Relaxed structures: P21/m HfTe3(10-1) on P6322 SrTa4O11(11-20)

3 cells of HfTe3(10-1) on 1 of SrTa4O11(11-20), with [101] along [1-100]; the film is strained by +4.7% and −1.9% in the plane and +0.1% along its normal. The learned potential PET-MAD placed the film on the substrate, for up to three pairs of terminations. DFT then relaxed up to 6 Å on each side of the interface, with the rest of the substrate held and the rest of the film rigid, and the same atoms of each slab alone.

The interface (18 Hf, 132 O, 12 Sr, 48 Ta and 54 Te atoms), relaxed in r2SCAN+rVV10:
264
Lattice="10.8139 0 0 0 12.3488 0 0 0 48" pbc="T T F"
O 4.675 1.762 6.865
O 6.144 10.582 6.869
O 9.203 5.034 6.957
O 1.619 7.325 6.966
Ta 5.412 12.345 7.46
Sr 7.54 3.186 7.727
Sr 3.285 9.164 7.732
O 7.127 0.701 7.807
O 3.688 11.659 7.815
O 6.951 5.777 7.892
O 3.871 6.57 7.894
Ta 3.802 3.058 8.079
O 2.389 4.266 8.104
O 8.439 8.072 8.096
Ta 7.027 9.282 8.074
Ta 8.95 5.947 8.444
Ta 1.874 6.402 8.446
O 5.241 4.075 8.534
O 5.587 8.27 8.535
O 1.48 0.015 8.787
O 0.005 6.172 8.831
O 9.338 12.337 8.784
Ta 5.412 6.174 8.928
O 5.415 12.34 9.39
O 3.448 1.963 9.484
O 8.775 4.299 9.451
O 2.05 8.046 9.455
O 7.387 10.382 9.471
Ta 7.542 0.162 9.853
Ta 3.274 12.19 9.852
Ta 0 -0.001 9.971
O 7.692 2.007 10.007
O 3.119 10.344 10.008
O 10.456 1.922 10.364
O 4.18 5.745 10.351
O 6.643 6.599 10.352
O 0.36 10.425 10.36
O 1.707 5.763 10.9
O 9.11 6.584 10.902
O 1.817 0.473 11.04
Sr 1.766 3.132 11.043
Ta 9.046 3.136 11.047
Ta 1.772 9.21 11.047
Sr 9.052 9.22 11.05
O 8.998 11.875 11.04
O 6.751 0.057 11.714
O 10.484 4.237 11.674
O 0.333 8.112 11.672
O 4.068 12.293 11.715
O 7.707 4.276 11.932
Ta 0.006 6.173 11.874
O 3.108 8.071 11.933
Ta 3.456 6.135 12.078
Ta 7.375 6.213 12.079
O 3.406 4.266 12.54
O 5.407 6.174 12.535
O 7.407 8.082 12.54
O 0 0 12.579
O 8.813 1.908 12.574
O 2 10.441 12.574
Ta 1.935 0 13.001
Ta 8.879 0 13.001
Ta 5.407 0 13.231
O 2.337 1.908 13.157
O 8.477 10.441 13.157
O 1.333 6.174 13.348
O 9.481 6.174 13.348
O 5.07 1.908 13.501
O 5.744 10.441 13.501
O 7.209 0.427 14.118
Ta 3.605 3.087 14.118
Sr 7.209 3.087 14.118
O 7.209 5.747 14.118
O 3.605 6.602 14.118
Sr 3.605 9.262 14.118
Ta 7.209 9.262 14.118
O 3.605 11.921 14.118
O 5.07 4.266 14.735
O 5.744 8.082 14.735
O 1.333 0 14.887
O 9.481 0 14.887
Ta 5.407 6.174 15.005
O 2.337 4.266 15.078
O 8.477 8.082 15.078
Ta 1.935 6.174 15.235
Ta 8.879 6.174 15.235
O 5.407 0 15.7
O 3.406 1.908 15.696
O 8.813 4.266 15.662
O 0 6.174 15.657
O 2 8.082 15.662
O 7.407 10.441 15.696
Ta 3.472 0 16.122
Ta 7.342 0 16.122
O 7.744 1.908 16.279
O 3.07 10.441 16.279
Ta 0 0 16.352
O 4.074 6.174 16.47
O 6.74 6.174 16.47
O 10.477 1.908 16.622
O 0.337 10.441 16.622
O 1.802 0.427 17.24
Sr 1.802 3.087 17.24
Ta 9.012 3.087 17.24
O 1.802 5.747 17.24
O 9.012 6.602 17.24
Ta 1.802 9.262 17.24
Sr 9.012 9.262 17.24
O 9.012 11.921 17.24
O 10.477 4.266 17.857
O 0.337 8.082 17.857
O 4.074 0 18.009
O 6.74 0 18.009
Ta 0 6.174 18.127
O 7.744 4.266 18.2
O 3.07 8.082 18.2
Ta 3.472 6.174 18.357
Ta 7.342 6.174 18.357
O 0 0 18.822
O 8.813 1.908 18.817
O 3.406 4.266 18.783
O 5.407 6.174 18.779
O 7.407 8.082 18.783
O 2 10.441 18.817
Ta 1.935 0 19.244
Ta 8.879 0 19.244
O 2.337 1.908 19.401
O 8.477 10.441 19.401
Ta 5.407 0 19.474
O 1.333 6.174 19.592
O 9.481 6.174 19.592
O 5.07 1.908 19.744
O 5.744 10.441 19.744
O 7.226 5.727 20.33
O 3.616 6.615 20.347
O 7.179 0.419 20.367
Ta 3.598 3.079 20.392
Sr 7.214 3.067 20.364
Sr 3.577 9.299 20.41
Ta 7.223 9.276 20.382
O 3.637 11.955 20.433
O 5.09 4.27 20.929
O 5.744 8.09 20.955
O 1.209 12.222 21.014
Ta 5.452 6.178 21.143
O 9.396 12.334 21.161
O 2.385 4.291 21.403
O 8.498 8.101 21.369
Ta 1.948 6.211 21.467
Ta 8.858 6.178 21.469
O 8.832 4.293 21.874
O 0.013 6.224 21.908
O 3.525 1.917 21.986
O 2.082 8.053 22.002
O 7.396 10.391 21.975
O 5.528 12.321 22.185
Ta 7.488 12.33 22.38
Ta 3.684 0.014 22.511
O 7.822 1.91 22.493
Ta 0.054 12.259 22.549
O 4.173 6.136 22.638
O 6.858 6.218 22.641
O 3.16 10.459 22.666
O 10.484 1.853 22.78
O 0.395 10.331 22.84
O 1.833 0.514 23.286
Ta 9.124 3.058 23.431
O 9.103 11.676 23.416
O 1.842 5.853 23.544
O 9.063 6.571 23.524
Sr 9.043 9.205 23.645
Sr 2.033 3.179 23.739
Ta 1.895 9.303 23.665
O 10.579 4.259 23.927
Ta 0.071 6.172 24.169
O 7.137 0.112 24.316
O 0.357 8.061 24.285
O 3.852 0.097 24.443
O 7.781 4.273 24.401
Ta 3.79 6.303 24.478
Ta 7.362 6.042 24.592
O 3.008 8.04 24.636
O 0.039 0.007 24.769
O 5.592 6.641 24.948
O 9.024 2.117 25.126
Ta 2.043 0.07 25.186
Ta 8.854 0.211 25.191
O 3.467 4.676 25.175
O 1.872 10.427 25.183
O 1.933 1.766 25.809
O 8.294 7.233 25.792
O 8.758 11.062 26.282
Te 0.049 5.375 26.894
Te 6.787 4.924 27.48
Te 6.596 9.224 27.513
Te 6.894 1.076 27.577
Te 0.113 9.261 27.62
Te 0.112 1.295 27.742
Te 3.776 11.476 27.699
Te 3.864 3.159 27.785
Hf 8.698 7.123 27.815
Te 3.844 7.198 27.771
Hf 8.662 11.096 28.299
Hf 8.787 3.081 28.47
Hf 4.691 1.048 29.742
Hf 4.665 5.104 29.749
Hf 4.611 9.195 29.731
Te 9.662 8.947 30.022
Te 9.686 5.161 30.141
Te 9.772 0.768 30.174
Te 2.589 3.019 30.231
Te 2.501 7.075 30.181
Te 2.575 11.28 30.173
Te 6.539 7.174 30.624
Te 6.536 11.254 30.6
Te 6.616 3.072 30.658
Te 4.507 1.01 32.837
Te 4.507 5.126 32.837
Te 4.507 9.242 32.837
Te 8.505 1.031 33.084
Te 1.337 3.085 33.125
Te 8.505 5.147 33.084
Te 1.337 7.202 33.125
Te 8.505 9.264 33.084
Te 1.337 11.318 33.125
Hf 6.459 3.066 33.708
Hf 6.459 7.182 33.708
Hf 6.459 11.298 33.708
Hf 2.284 1.012 35.063
Hf 2.284 5.128 35.063
Hf 2.284 9.244 35.063
Te 7.402 0.987 35.642
Te 7.402 5.103 35.642
Te 7.402 9.22 35.642
Te 0.24 3.044 35.685
Te 0.24 7.16 35.685
Te 0.24 11.276 35.685
Te 4.236 3.069 35.934
Te 4.236 7.185 35.934
Te 4.236 11.301 35.934
Te 2.168 1.005 38.091
Te 2.168 5.121 38.091
Te 2.168 9.237 38.091
Te 6.155 1.006 38.541
Te 9.601 3.065 38.487
Te 6.155 5.122 38.541
Te 9.601 7.181 38.487
Te 6.155 9.238 38.541
Te 9.601 11.298 38.487
Hf 4.081 3.062 39.057
Hf 4.081 7.179 39.057
Hf 4.081 11.295 39.057
Hf 0.09 1.005 40.182
Hf 0.09 5.121 40.182
Hf 0.09 9.238 40.182
Te 4.942 0.996 41.018
Te 4.942 5.112 41.018
Te 4.942 9.229 41.018
Te 1.908 3.068 41.187
Te 9.004 3.066 41.229
Te 1.908 7.185 41.187
Te 9.004 7.182 41.229
Te 1.908 11.301 41.187
Te 9.004 11.298 41.229

The slab of P6322 SrTa4O11(11-20) alone (132 O, 12 Sr and 48 Ta atoms), relaxed in r2SCAN+rVV10:
192
Lattice="10.8139 0 0 0 12.3488 0 0 0 33.6" pbc="T T F"
O 4.675 1.762 7.064
O 6.144 10.582 7.067
O 9.203 5.034 7.156
O 1.619 7.325 7.165
Ta 5.412 12.345 7.659
Sr 7.54 3.186 7.926
Sr 3.285 9.164 7.931
O 7.127 0.701 8.006
O 3.688 11.659 8.014
O 6.951 5.777 8.091
O 3.871 6.57 8.093
Ta 3.802 3.058 8.278
O 2.389 4.266 8.303
O 8.439 8.072 8.294
Ta 7.027 9.282 8.273
Ta 8.95 5.947 8.643
Ta 1.874 6.402 8.645
O 5.241 4.075 8.733
O 5.587 8.27 8.734
O 1.48 0.015 8.986
O 0.005 6.172 9.029
O 9.338 12.337 8.983
Ta 5.412 6.174 9.126
O 8.775 4.299 9.65
O 5.415 12.34 9.589
O 3.448 1.963 9.683
O 2.05 8.046 9.653
O 7.387 10.382 9.67
Ta 7.542 0.162 10.052
Ta 3.274 12.19 10.051
Ta 0 -0.001 10.17
O 7.692 2.007 10.206
O 3.119 10.344 10.207
O 4.18 5.745 10.55
O 10.456 1.922 10.562
O 6.643 6.599 10.551
O 0.36 10.425 10.558
O 1.707 5.763 11.099
O 9.11 6.584 11.101
O 1.817 0.473 11.239
Sr 1.766 3.132 11.242
Ta 9.046 3.136 11.245
Ta 1.772 9.21 11.246
Sr 9.052 9.22 11.249
O 8.998 11.875 11.238
O 6.751 0.057 11.913
O 10.484 4.237 11.873
O 0.333 8.112 11.87
O 4.068 12.293 11.914
O 7.707 4.276 12.131
Ta 0.006 6.173 12.073
O 3.108 8.071 12.132
Ta 3.456 6.135 12.276
Ta 7.375 6.213 12.277
O 3.406 4.266 12.739
O 5.407 6.174 12.734
O 7.407 8.082 12.739
O 0 0 12.777
O 8.813 1.908 12.773
O 2 10.441 12.773
Ta 1.935 0 13.199
Ta 8.879 0 13.199
Ta 5.407 0 13.43
O 2.337 1.908 13.356
O 8.477 10.441 13.356
O 1.333 6.174 13.547
O 9.481 6.174 13.547
O 5.07 1.908 13.699
O 5.744 10.441 13.699
O 7.209 0.427 14.317
Ta 3.605 3.087 14.317
Sr 7.209 3.087 14.317
O 7.209 5.747 14.317
O 3.605 6.602 14.317
Sr 3.605 9.262 14.317
Ta 7.209 9.262 14.317
O 3.605 11.921 14.317
O 5.07 4.266 14.934
O 5.744 8.082 14.934
O 1.333 0 15.086
O 9.481 0 15.086
Ta 5.407 6.174 15.204
O 2.337 4.266 15.277
O 8.477 8.082 15.277
Ta 1.935 6.174 15.434
Ta 8.879 6.174 15.434
O 5.407 0 15.899
O 3.406 1.908 15.895
O 8.813 4.266 15.861
O 0 6.174 15.856
O 2 8.082 15.861
O 7.407 10.441 15.895
Ta 3.472 0 16.321
Ta 7.342 0 16.321
O 7.744 1.908 16.478
O 3.07 10.441 16.478
Ta 0 0 16.551
O 4.074 6.174 16.669
O 6.74 6.174 16.669
O 10.477 1.908 16.821
O 0.337 10.441 16.821
O 1.802 0.427 17.438
Sr 1.802 3.087 17.438
Ta 9.012 3.087 17.438
O 1.802 5.747 17.438
O 9.012 6.602 17.438
Ta 1.802 9.262 17.438
Sr 9.012 9.262 17.438
O 9.012 11.921 17.438
O 10.477 4.266 18.056
O 0.337 8.082 18.056
O 4.074 0 18.208
O 6.74 0 18.208
Ta 0 6.174 18.326
O 7.744 4.266 18.399
O 3.07 8.082 18.399
Ta 3.472 6.174 18.556
Ta 7.342 6.174 18.556
O 0 0 19.021
O 8.813 1.908 19.016
O 3.406 4.266 18.982
O 5.407 6.174 18.978
O 7.407 8.082 18.982
O 2 10.441 19.016
Ta 1.935 0 19.443
Ta 8.879 0 19.443
O 2.337 1.908 19.6
O 8.477 10.441 19.6
Ta 5.407 0 19.673
O 1.333 6.174 19.791
O 9.481 6.174 19.791
O 5.07 1.908 19.943
O 5.744 10.441 19.943
O 7.19 5.693 20.531
O 3.592 6.672 20.525
O 7.195 0.393 20.636
Sr 7.24 3.023 20.628
Ta 3.588 3.078 20.595
Sr 3.555 9.298 20.635
Ta 7.211 9.282 20.598
O 3.612 11.91 20.573
O 5.086 4.263 21.133
O 5.719 8.084 21.104
O 9.627 0.149 21.236
Ta 5.373 6.175 21.328
O 1.413 12.287 21.399
O 2.329 4.264 21.487
Ta 2.017 6.146 21.641
Ta 8.765 6.165 21.632
O 8.453 8.079 21.561
O 10.784 6.123 22.068
O 3.479 1.936 22.154
O 7.261 10.397 22.217
O 8.713 4.315 22.279
O 1.957 8.004 22.258
O 5.272 12.322 22.327
Ta 3.297 0.072 22.585
Ta 7.094 12.287 22.727
Ta 10.75 0.071 22.79
O 4.008 6.093 22.789
O 6.667 6.285 22.811
O 2.986 10.401 22.845
O 7.604 1.904 22.928
O 10.287 1.981 23.213
O 0.347 10.438 23.185
O 8.978 11.747 23.5
O 1.67 0.788 23.6
O 1.78 5.652 23.627
O 8.947 6.59 23.623
Ta 1.779 9.289 23.85
Ta 8.819 3.051 23.921
Ta 10.768 6.15 24.027
Sr 8.899 9.216 24.231
O 3.678 12.326 24.491
O 0.283 7.931 24.577
O 6.925 12.272 24.611
O 10.365 4.429 24.699
Ta 7.103 6.138 24.694
Ta 3.512 6.229 24.715
O 2.969 7.987 24.843
Sr 1.628 3.12 24.898
O 7.717 4.38 24.896
O 10.752 0.013 25.008
Ta 8.765 0.033 25.35
O 5.313 6.115 25.272
Ta 1.941 12.23 25.356
O 8.767 1.985 25.526
O 1.889 10.309 25.492
O 7.734 7.542 25.609
O 2.786 5.016 25.835
O 8.724 10.954 26.379
O 2.034 1.21 26.533
